Relaxed surfaces of Pb2SnBr6 (R-3m)

Miller indices refer to the conventional cell with roughly a = 4.5 Å, c = 63.2 Å. A slab's termination, or an adsorbate's site, needn't be the most stable one. Unless it was free, the lattice is the bulk crystal's, which may come from another functional.

A (0001) slab (6 Br, 2 Pb and 1 Sn atoms), relaxed in r2SCAN+rVV10 with the first 3 atoms held:
9
Lattice="4.3447 0 0 -2.1724 3.7627 0 0 0 30.5528" pbc="T T F"
Br 0 2.508 13.494
Pb 0 0 15.205
Br 2.172 1.254 16.917
Br 0 0 7.208
Sn 0 2.508 8.861
Br 2.172 1.254 10.505
Br 0 2.508 19.92
Pb 0 0 21.632
Br 2.172 1.254 23.343

A (0001) slab (12 Br, 4 Pb and 2 Sn atoms), relaxed in r2SCAN+rVV10 with the first 10 atoms held:
18
Lattice="4.3447 0 0 -2.1724 3.7627 0 0 0 49.6586" pbc="T T F"
Sn 0 2.508 15.269
Br 2.172 1.254 16.917
Br 0 2.508 19.905
Pb 0 0 21.615
Br 2.172 1.254 23.327
Br 0 2.508 26.331
Pb 0 0 28.043
Br 2.172 1.254 29.754
Br 0 2.508 32.742
Sn 2.172 1.254 34.39
Br 0 0 7.209
Pb 2.172 1.254 8.923
Br 0 2.508 10.632
Br 0 0 13.621
Br 0 0 36.038
Br 2.172 1.254 39.027
Pb 0 2.508 40.736
Br 0 0 42.449
